Computed properties of KCs3BrI2Cl (P4/mmm)

KCs3BrI2Cl was built from KTl3BrI3 (Pm-3m; itself a randomly generated crystal) by replacing Tl by Cs, then replacing 33.3% of the I by Cl in an ordered pattern.

How was it computed?
The geometry is from PBEsol (VASP, 450 eV cutoff) under symmetry constraints. Single-point runs followed with the hybrid HSE06 (Quantum ESPRESSO). Values from the machine-learned potential MACE-MPA-0 follow a separate relaxation.

A machine-learned potential finds that this structure, once disturbed, distorts and gains at least 7 meV per atom. Spin-orbit coupling is left out of the properties listed below, though the crystal holds I. The formation energy's elemental references include the Br2 molecule and the I2 molecule.

What does the calculation predict?
Property | PBEsol | HSE06 | MACE-MPA-0
Band gap (eV) | 3.92 | 5.11 | n/a
Formation energy (eV/atom) | −1.768 | n/a | −1.786
Volume per atom (Å³) | 48.11 | n/a | 50.71
Bulk modulus (GPa) | 12 | n/a | 9
Harmonic-mean electron mass (m_e) | 0.376 | n/a | n/a

In PBEsol the gap is direct; the valence edge is mainly I p.

What is known of its stability?
At 0 K, PBEsol finds it unstable, with imaginary vibration at the zone centre (down to 73i cm⁻¹).

Where are the atoms?
The crystal is tetragonal, P4/mmm (No. 123), with a = 7.218 Å, c = 7.387 Å. Its sites are K 1d (1/2, 1/2, 1/2); Br 1a (0, 0, 0); Cl 1c (1/2, 1/2, 0); I 2e (0, 1/2, 1/2); Cs 2f (0, 1/2, 0), 1b (0, 0, 1/2).

Computing times, on virtual CPUs of a shared server
Method | k-points | One run
PBEsol (VASP) | 4×4×4 | not given
SCAN (GPAW) | 4×4×4 | 5.3 min on 4 CPUs
HSE06 (Quantum ESPRESSO) | 2×2×2 | not given
MACE-MPA-0 | n/a | under 1 s on 1 CPU
One run is the wall time to compute the 8-atom cell from scratch, at fixed geometry with those k-points, plus any analysis of its bands, orbitals and charges, which differs between methods.